Relaxed surfaces of ZrBi (P63/mmc)

Miller indices refer to the conventional cell with roughly a = 4.2 Å, c = 14.1 Å. A slab's termination, or an adsorbate's site, needn't be the most stable one. Unless it was free, the lattice is the bulk crystal's, which may come from another functional.

A (10-12) slab (16 Bi and 16 Zr atoms), relaxed in r2SCAN with the first 14 atoms held:
32
Lattice="4.2401 0 0 0 15.6094 0 0 0 27.4985" pbc="T T F"
Bi 2.12 14.617 11.589
Zr 0 12.449 11.82
Bi 0 2.622 12.129
Bi 2.12 10.427 12.129
Zr 0 8.404 12.438
Bi 2.12 6.236 12.669
Zr 0 0.024 13.518
Zr 2.12 3.492 13.98
Bi 0 12.889 14.829
Zr 2.12 10.721 15.06
Bi 2.12 0.894 15.369
Bi 0 8.699 15.369
Zr 2.12 6.677 15.678
Bi 0 4.509 15.909
Bi 0 1.067 8.195
Bi 0 12.617 8.528
Bi 0 8.791 8.649
Bi 2.12 4.576 8.747
Zr 2.12 14.615 8.703
Zr 2.12 10.794 9.288
Zr 2.12 7.284 9.867
Zr 2.12 1.9 10.167
Zr 0 5.132 10.817
Zr 2.12 13.994 16.682
Zr 0 1.616 17.332
Zr 0 11.841 17.632
Zr 0 8.331 18.21
Zr 0 4.511 18.795
Bi 2.12 10.335 18.849
Bi 0 14.549 18.752
Bi 2.12 6.509 18.971
Bi 2.12 2.449 19.303

A (10-10) slab (12 Bi and 12 Zr atoms), relaxed in r2SCAN with the first 8 atoms held:
24
Lattice="4.2401 0 0 0 13.7739 0 0 0 27.24" pbc="T T F"
Zr 2.12 1.639 12.396
Zr 2.12 5.248 12.396
Bi 2.12 10.33 12.396
Bi 0 0 13.62
Bi 0 6.887 13.62
Bi 2.12 3.443 14.844
Zr 2.12 8.526 14.844
Zr 2.12 12.135 14.844
Bi 2.12 3.443 7.525
Zr 0 1.843 8.991
Zr 0 5.044 8.991
Bi 2.12 7.039 9.751
Bi 2.12 13.622 9.751
Zr 0 8.444 11.282
Zr 0 12.217 11.282
Bi 0 3.443 11.387
Bi 0 10.33 15.853
Zr 0 1.557 15.958
Zr 0 5.33 15.958
Bi 2.12 0.152 17.489
Bi 2.12 6.735 17.489
Zr 0 8.73 18.249
Zr 0 11.931 18.249
Bi 2.12 10.33 19.715

A (10-11) slab (12 Bi and 12 Zr atoms), relaxed in r2SCAN with the first 9 atoms held:
24
Lattice="4.2401 0 0 2.12 14.2549 0 0 0 26.9535" pbc="T T F"
Zr 4.24 10.464 11.639
Bi 2.12 8.405 12.357
Bi 4.24 4.763 12.653
Bi 2.12 1.12 12.949
Zr 2.12 13.316 13.667
Zr 2.12 6.031 14.258
Bi 4.24 11.417 14.427
Zr 4.24 2.548 14.596
Zr 2.12 9.518 15.188
Zr 4.24 4.477 8.56
Bi 2.12 6.43 8.811
Bi 4.24 1.732 9.286
Zr 4.24 14.158 10.427
Bi 2.12 12.129 10.533
Zr 2.12 3.639 10.727
Zr 4.24 6.9 10.784
Bi 4.24 7.517 15.717
Bi 2.12 3.67 16.355
Bi 4.24 0.223 16.513
Zr 4.24 12.404 17.027
Zr 4.24 5.372 17.63
Bi 2.12 10.595 18.171
Zr 4.24 8.467 18.442
Bi 2.12 6.544 19.453

A (10-12) slab (12 Bi and 12 Zr atoms), relaxed in RPBE with the first 10 atoms held:
24
Lattice="4.2831 0 0 0 15.7835 0 0 0 25.2826" pbc="T T F"
Zr 2.142 1.785 10.774
Zr 0 5.281 11.235
Bi 2.142 14.79 12.096
Zr 0 12.592 12.326
Bi 0 2.661 12.641
Bi 2.142 10.553 12.641
Zr 0 8.515 12.957
Bi 2.142 6.317 13.187
Zr 0 0.042 14.048
Zr 2.142 3.537 14.509
Bi 0 0.21 8.738
Zr 0 3.038 8.884
Bi 0 11.957 8.985
Bi 2.142 4.967 9.195
Zr 2.142 13.946 9.396
Bi 0 7.998 9.925
Zr 2.142 10.108 9.879
Zr 2.142 10.999 15.404
Bi 0 13.108 15.358
Zr 2.142 7.16 15.887
Bi 2.142 0.356 16.088
Bi 0 9.15 16.297
Zr 0 2.285 16.399
Bi 0 5.113 16.544

A (10-12) slab (12 Bi and 12 Zr atoms), relaxed in RPBE with the first 16 atoms held:
24
Lattice="4.2831 0 0 0 15.7835 0 0 0 25.2826" pbc="T T F"
Bi 0 0.21 7.488
Zr 0 3.038 7.634
Bi 0 11.957 7.735
Bi 2.142 4.967 7.945
Zr 2.142 13.946 8.146
Zr 2.142 10.108 8.629
Bi 0 7.998 8.675
Zr 2.142 1.785 9.524
Zr 0 5.281 9.985
Bi 2.142 14.79 10.846
Zr 0 12.592 11.076
Bi 0 2.661 11.391
Bi 2.142 10.553 11.391
Zr 0 8.515 11.707
Bi 2.142 6.317 11.937
Zr 0 0.042 12.798
Zr 2.142 3.557 13.403
Bi 0 13.102 14.106
Zr 2.142 10.991 14.154
Zr 2.142 7.14 14.645
Bi 2.142 0.359 14.836
Bi 0 9.134 15.035
Zr 0 2.268 15.254
Bi 0 5.105 15.375

A (10-12) slab with N added as an adsorbate (24 Bi, 1 N and 24 Zr atoms), relaxed in RPBE with the first 32 atoms held:
49
Lattice="8.5662 0 0 0 15.7835 0 0 0 25.2826" pbc="T T F"
Bi 0 0.21 7.488
Bi 4.283 0.21 7.488
Zr 0 3.038 7.634
Zr 4.283 3.038 7.634
Bi 0 11.957 7.735
Bi 4.283 11.957 7.735
Bi 2.142 4.967 7.945
Bi 6.425 4.967 7.945
Zr 2.142 13.946 8.146
Zr 6.425 13.946 8.146
Zr 2.142 10.108 8.629
Zr 6.425 10.108 8.629
Bi 0 7.998 8.675
Bi 4.283 7.998 8.675
Zr 2.142 1.785 9.524
Zr 6.425 1.785 9.524
Zr 0 5.281 9.985
Zr 4.283 5.281 9.985
Bi 2.142 14.79 10.846
Bi 6.425 14.79 10.846
Zr 0 12.592 11.076
Zr 4.283 12.592 11.076
Bi 0 2.661 11.391
Bi 4.283 2.661 11.391
Bi 2.142 10.553 11.391
Bi 6.425 10.553 11.391
Zr 0 8.515 11.707
Zr 4.283 8.515 11.707
Bi 2.142 6.317 11.937
Bi 6.425 6.317 11.937
Zr 0 0.042 12.798
Zr 4.283 0.042 12.798
Zr 2.141 3.389 13.448
Zr 6.425 3.551 13.352
Bi 4.327 13.095 14.12
Bi 8.522 13.095 14.12
Zr 6.425 10.936 14.165
Zr 2.141 10.98 14.158
Bi 2.141 0.125 14.717
Zr 2.142 7.03 14.666
Zr 6.424 7.043 14.663
Bi 6.425 0.844 14.916
Bi 0.009 9.061 15.018
Bi 4.273 9.062 15.019
Bi 4.308 4.953 15.275
Bi 8.54 4.953 15.275
Zr 0.583 2.22 16.071
Zr 3.697 2.221 16.075
N 2.139 2.358 17.216

A (10-12) slab with N added as an adsorbate (24 Bi, 1 N and 24 Zr atoms), relaxed in RPBE with the first 32 atoms held:
49
Lattice="8.5662 0 0 0 15.7835 0 0 0 25.2826" pbc="T T F"
Bi 0 0.21 7.488
Bi 4.283 0.21 7.488
Zr 0 3.038 7.634
Zr 4.283 3.038 7.634
Bi 0 11.957 7.735
Bi 4.283 11.957 7.735
Bi 2.142 4.967 7.945
Bi 6.425 4.967 7.945
Zr 2.142 13.946 8.146
Zr 6.425 13.946 8.146
Zr 2.142 10.108 8.629
Zr 6.425 10.108 8.629
Bi 0 7.998 8.675
Bi 4.283 7.998 8.675
Zr 2.142 1.785 9.524
Zr 6.425 1.785 9.524
Zr 0 5.281 9.985
Zr 4.283 5.281 9.985
Bi 2.142 14.79 10.846
Bi 6.425 14.79 10.846
Zr 0 12.592 11.076
Zr 4.283 12.592 11.076
Bi 0 2.661 11.391
Bi 4.283 2.661 11.391
Bi 2.142 10.553 11.391
Bi 6.425 10.553 11.391
Zr 0 8.515 11.707
Zr 4.283 8.515 11.707
Bi 2.142 6.317 11.937
Bi 6.425 6.317 11.937
Zr 0 0.042 12.798
Zr 4.283 0.042 12.798
Zr 2.14 3.589 13.426
Zr 6.425 3.556 13.408
Bi 0.021 13.085 14.104
Bi 4.264 13.083 14.104
Zr 2.14 10.952 14.165
Zr 6.427 10.973 14.152
Zr 2.143 7.165 14.621
Zr 6.424 7.109 14.66
Bi 2.141 0.448 14.829
Bi 6.425 15.613 14.937
Bi 4.3 9.124 15.046
Bi 8.551 9.121 15.049
N 6.424 2.521 15.332
Zr 4.444 2.221 15.355
Zr 8.405 2.223 15.355
Bi 0.067 5.108 15.373
Bi 4.217 5.107 15.371

A (10-12) slab with N added as an adsorbate (24 Bi, 1 N and 24 Zr atoms), relaxed in RPBE with the first 32 atoms held:
49
Lattice="8.5662 0 0 0 15.7835 0 0 0 25.2826" pbc="T T F"
Bi 0 0.21 7.488
Bi 4.283 0.21 7.488
Zr 0 3.038 7.634
Zr 4.283 3.038 7.634
Bi 0 11.957 7.735
Bi 4.283 11.957 7.735
Bi 2.142 4.967 7.945
Bi 6.425 4.967 7.945
Zr 2.142 13.946 8.146
Zr 6.425 13.946 8.146
Zr 2.142 10.108 8.629
Zr 6.425 10.108 8.629
Bi 0 7.998 8.675
Bi 4.283 7.998 8.675
Zr 2.142 1.785 9.524
Zr 6.425 1.785 9.524
Zr 0 5.281 9.985
Zr 4.283 5.281 9.985
Bi 2.142 14.79 10.846
Bi 6.425 14.79 10.846
Zr 0 12.592 11.076
Zr 4.283 12.592 11.076
Bi 0 2.661 11.391
Bi 4.283 2.661 11.391
Bi 2.142 10.553 11.391
Bi 6.425 10.553 11.391
Zr 0 8.515 11.707
Zr 4.283 8.515 11.707
Bi 2.142 6.317 11.937
Bi 6.425 6.317 11.937
Zr 0 0.042 12.798
Zr 4.283 0.042 12.798
Zr 2.142 3.674 13.223
Zr 6.425 3.601 13.366
Bi 4.402 13.049 14.06
Bi 8.447 13.049 14.06
Zr 6.425 10.854 14.177
Zr 2.142 10.971 14.158
Zr 2.142 7.021 14.682
Zr 6.425 7.019 14.672
Bi 6.425 0.741 14.836
Bi 0.019 9.04 15.034
Bi 4.264 9.04 15.034
Bi 2.142 15.136 15.125
Bi 4.291 4.934 15.299
Bi 8.558 4.934 15.299
Zr 0.539 2.05 15.395
Zr 3.744 2.05 15.395
N 2.142 1.545 16.415

A (10-12) slab with N added as an adsorbate (24 Bi, 1 N and 24 Zr atoms), relaxed in RPBE with the first 32 atoms held:
49
Lattice="8.5662 0 0 0 15.7835 0 0 0 25.2826" pbc="T T F"
Bi 0 0.21 7.488
Bi 4.283 0.21 7.488
Zr 0 3.038 7.634
Zr 4.283 3.038 7.634
Bi 0 11.957 7.735
Bi 4.283 11.957 7.735
Bi 2.142 4.967 7.945
Bi 6.425 4.967 7.945
Zr 2.142 13.946 8.146
Zr 6.425 13.946 8.146
Zr 2.142 10.108 8.629
Zr 6.425 10.108 8.629
Bi 0 7.998 8.675
Bi 4.283 7.998 8.675
Zr 2.142 1.785 9.524
Zr 6.425 1.785 9.524
Zr 0 5.281 9.985
Zr 4.283 5.281 9.985
Bi 2.142 14.79 10.846
Bi 6.425 14.79 10.846
Zr 0 12.592 11.076
Zr 4.283 12.592 11.076
Bi 0 2.661 11.391
Bi 4.283 2.661 11.391
Bi 2.142 10.553 11.391
Bi 6.425 10.553 11.391
Zr 0 8.515 11.707
Zr 4.283 8.515 11.707
Bi 2.142 6.317 11.937
Bi 6.425 6.317 11.937
Zr 0 0.042 12.798
Zr 4.283 0.042 12.798
Zr 2.181 3.598 13.322
Zr 6.408 3.558 13.274
N 4.286 3.835 13.965
Zr 6.238 11.093 14.134
Bi 8.497 13.128 14.14
Zr 1.995 10.935 14.174
Bi 4.095 13.151 14.158
Zr 4.513 5.869 14.313
Zr 1.823 7.269 14.699
Bi 6.437 0.685 14.85
Bi 2.167 0.722 14.854
Bi 4.218 8.947 14.919
Bi 8.2 9.048 14.88
Zr 0.025 2.749 15.452
Zr 4.355 2.772 15.621
Bi 6.66 4.891 16.188
Bi 2.134 4.847 16.376

A (10-12) slab (24 Bi and 24 Zr atoms), relaxed in RPBE with the first 32 atoms held:
48
Lattice="8.5662 0 0 0 15.7835 0 0 0 25.2826" pbc="T T F"
Bi 0 0.21 7.488
Bi 4.283 0.21 7.488
Zr 0 3.038 7.634
Zr 4.283 3.038 7.634
Bi 0 11.957 7.735
Bi 4.283 11.957 7.735
Bi 2.142 4.967 7.945
Bi 6.425 4.967 7.945
Zr 2.142 13.946 8.146
Zr 6.425 13.946 8.146
Zr 2.142 10.108 8.629
Zr 6.425 10.108 8.629
Bi 0 7.998 8.675
Bi 4.283 7.998 8.675
Zr 2.142 1.785 9.524
Zr 6.425 1.785 9.524
Zr 0 5.281 9.985
Zr 4.283 5.281 9.985
Bi 2.142 14.79 10.846
Bi 6.425 14.79 10.846
Zr 0 12.592 11.076
Zr 4.283 12.592 11.076
Bi 0 2.661 11.391
Bi 4.283 2.661 11.391
Bi 2.142 10.553 11.391
Bi 6.425 10.553 11.391
Zr 0 8.515 11.707
Zr 4.283 8.515 11.707
Bi 2.142 6.317 11.937
Bi 6.425 6.317 11.937
Zr 0 0.042 12.798
Zr 4.283 0.042 12.798
Zr 2.142 3.571 13.431
Zr 6.425 3.576 13.363
Bi 0.018 13.099 14.102
Bi 4.265 13.099 14.102
Zr 2.142 10.971 14.156
Zr 6.424 10.993 14.155
Zr 2.141 7.113 14.65
Zr 6.425 7.154 14.637
Bi 2.142 0.5 14.84
Bi 6.425 0.184 14.857
Bi 0.004 9.13 15.04
Bi 4.279 9.129 15.04
Zr 4.414 2.255 15.241
Zr 8.435 2.255 15.241
Bi 4.297 5.094 15.373
Bi 8.552 5.094 15.373
